Relaxed structures: BaSrCdAs2

Films of BaSrCdAs2 were cut with (010), (100) or (110) faces. Each has the bulk's composition, and bare surfaces. Indices refer to the conventional cell of the ordered crystal (Cmc21). The in-plane lattice was held at the bulk's, and all atoms relaxed.

BaSrCdAs2 (Cmc21), relaxed in r2SCAN+D4:
{"group": "Cmc2_1", "cell": {"a": 4.537, "b": 17.61, "c": 7.581}, "sites": [["As", "4a", 0, 0.1682, 0.5758], ["As", "4a", 0, 0.441, 0.5364], ["Ba", "4a", 0, 0.2024, 0.002], ["Cd", "4a", 0, 0.4066, 0.1701], ["Sr", "4a", 0, 0.0307, 0.3287]]}

The (010) surface of BaSrCdAs2 (Cmc21), 8.7 Å film, relaxed in HSE06:
10
Lattice="7.6497 0 0 0 4.5453 0 0 0 20.0539" pbc="T T F"
Ba 7.571 2.273 6.705
As 4.44 2.273 7.058
Cd 5.096 0 8.254
As 0.316 0 8.89
Sr 2.566 2.273 9.5
Sr 6.391 2.273 10.554
As 4.141 0 11.164
Cd 1.271 0 11.8
As 0.615 2.273 12.996
Ba 3.746 2.273 13.349

The (010) surface of BaSrCdAs2 (Cmc21), 8.7 Å film, relaxed in PBEsol:
10
Lattice="7.5338 0 0 0 4.4969 0 0 0 20.0539" pbc="T T F"
Ba 7.463 2.248 6.744
As 4.361 2.248 7.08
Cd 5.021 0 8.294
As 0.317 0 8.912
Sr 2.524 2.248 9.503
Sr 6.291 2.248 10.551
As 4.084 0 11.142
Cd 1.254 0 11.76
As 0.594 2.248 12.974
Ba 3.696 2.248 13.31

The (010) surface of BaSrCdAs2 (Cmc21), 8.7 Å film, relaxed in r2SCAN:
10
Lattice="7.6297 0 0 0 4.5478 0 0 0 20.0539" pbc="T T F"
Ba 7.568 2.274 6.694
As 4.419 2.274 7.058
Cd 5.079 0 8.25
As 0.317 0 8.89
Sr 2.554 2.274 9.507
Sr 6.369 2.274 10.547
As 4.131 0 11.164
Cd 1.264 0 11.804
As 0.604 2.274 12.995
Ba 3.753 2.274 13.36

The (010) surface of BaSrCdAs2 (Cmc21), 8.7 Å film, relaxed in r2SCAN+D4:
10
Lattice="7.5837 0 0 0 4.5373 0 0 0 20.0539" pbc="T T F"
Ba 7.537 2.269 6.693
As 4.382 2.269 7.056
Cd 5.044 0 8.25
As 0.316 0 8.893
Sr 2.537 2.269 9.512
Sr 6.329 2.269 10.542
As 4.108 0 11.161
Cd 1.253 0 11.804
As 0.59 2.269 12.998
Ba 3.745 2.269 13.361

The (100) surface of BaSrCdAs2 (Cmc21), 9.0 Å film, relaxed in r2SCAN+D4:
40
Lattice="7.5837 0 0 0 17.6054 0 0 0 19.7448" pbc="T T F"
As 0.714 6.272 6.296
As 4.506 11.334 6.296
Ba 3.636 5.071 6.532
Ba 7.428 12.535 6.532
Cd 5.241 1.22 6.63
Sr 6.21 8.441 6.62
Sr 2.418 9.164 6.62
Cd 1.449 16.386 6.63
As 0.289 1.128 6.656
As 4.081 16.477 6.656
Ba 7.516 3.695 8.492
Ba 3.724 13.91 8.492
As 4.07 7.604 8.649
As 0.278 10.001 8.649
As 4.363 3 8.693
As 0.571 14.605 8.693
Cd 1.299 7.03 8.771
Cd 5.091 10.575 8.771
Sr 2.503 0.664 8.89
Sr 6.295 16.942 8.89
Sr 6.295 8.139 10.855
Sr 2.503 9.466 10.855
Cd 5.091 1.772 10.974
Cd 1.299 15.833 10.974
As 0.278 1.199 11.095
As 0.571 5.803 11.052
As 4.363 11.803 11.052
As 4.07 16.407 11.095
Ba 3.724 5.108 11.253
Ba 7.516 12.498 11.253
Sr 2.418 0.362 13.124
Cd 1.449 7.583 13.115
As 4.081 7.675 13.089
As 0.289 9.931 13.089
Cd 5.241 10.022 13.115
Sr 6.21 17.244 13.124
Ba 7.428 3.732 13.213
Ba 3.636 13.873 13.213
As 4.506 2.531 13.449
As 0.714 15.074 13.449

The (110) surface of BaSrCdAs2 (Cmc21), 8.7 Å film, relaxed in HSE06:
20
Lattice="7.6497 0 0 0 9.1021 0 0 0 21.4353" pbc="T T F"
Sr 6.522 8.714 6.65
As 0.554 6.348 6.989
Ba 3.629 5.82 7.307
As 0.227 1.658 8.318
Cd 5.243 2.106 8.459
Cd 1.378 8.217 8.714
As 4.128 8.715 8.685
Ba 7.577 4.689 9.659
As 4.376 4.107 9.894
Sr 2.519 1.811 10.444
Sr 6.344 0.473 10.992
As 0.551 7.279 11.541
Ba 3.752 6.697 11.776
As 0.303 2.671 12.75
Cd 5.203 3.169 12.721
Cd 1.418 0.178 12.976
As 4.052 0.626 13.117
Ba 7.454 5.566 14.128
As 4.379 5.038 14.447
Sr 2.698 2.672 14.785

The (110) surface of BaSrCdAs2 (Cmc21), 8.7 Å film, relaxed in PBEsol:
20
Lattice="7.5338 0 0 0 8.9713 0 0 0 21.4353" pbc="T T F"
Sr 6.416 8.585 6.68
As 0.528 6.223 7.042
Ba 3.588 5.712 7.349
As 0.249 1.629 8.328
Cd 5.162 2.075 8.465
As 4.064 8.568 8.722
Cd 1.33 8.056 8.788
Ba 7.475 4.598 9.696
As 4.307 4.049 9.927
Sr 2.485 1.758 10.453
Sr 6.252 0.494 10.983
As 0.54 7.173 11.508
Ba 3.708 6.625 11.74
Cd 5.097 3.167 12.648
As 0.298 2.655 12.714
Cd 1.395 0.176 12.971
As 4.016 0.622 13.107
Ba 7.355 5.511 14.086
As 4.294 5 14.394
Sr 2.649 2.637 14.755

The (110) surface of BaSrCdAs2 (Cmc21), 8.7 Å film, relaxed in r2SCAN:
20
Lattice="7.6297 0 0 0 9.115 0 0 0 21.4353" pbc="T T F"
Sr 6.501 8.739 6.643
As 0.539 6.358 6.993
Ba 3.632 5.817 7.296
As 0.233 1.658 8.318
Cd 5.23 2.109 8.459
Cd 1.369 8.218 8.721
As 4.117 8.724 8.688
Ba 7.569 4.688 9.667
As 4.355 4.106 9.897
Sr 2.513 1.798 10.443
Sr 6.327 0.489 10.992
As 0.541 7.296 11.538
Ba 3.755 6.714 11.768
As 0.302 2.678 12.748
Cd 5.184 3.184 12.714
Cd 1.415 0.178 12.976
As 4.048 0.629 13.117
Ba 7.447 5.585 14.139
As 4.354 5.045 14.442
Sr 2.686 2.664 14.792

The (110) surface of BaSrCdAs2 (Cmc21), 8.7 Å film, relaxed in r2SCAN+D4:
20
Lattice="7.5837 0 0 0 9.0903 0 0 0 21.4353" pbc="T T F"
Sr 6.46 8.719 6.634
As 0.525 6.329 6.998
Ba 3.623 5.794 7.297
As 0.24 1.654 8.314
Cd 5.194 2.106 8.456
Cd 1.352 8.184 8.734
As 4.094 8.695 8.695
Ba 7.535 4.668 9.675
As 4.322 4.096 9.904
Sr 2.495 1.785 10.45
Sr 6.287 0.496 10.986
As 0.531 7.276 11.532
Ba 3.744 6.703 11.76
As 0.302 2.676 12.74
Cd 5.144 3.187 12.701
Cd 1.402 0.175 12.98
As 4.032 0.627 13.122
Ba 7.415 5.578 14.138
As 4.316 5.042 14.438
Sr 2.669 2.652 14.801
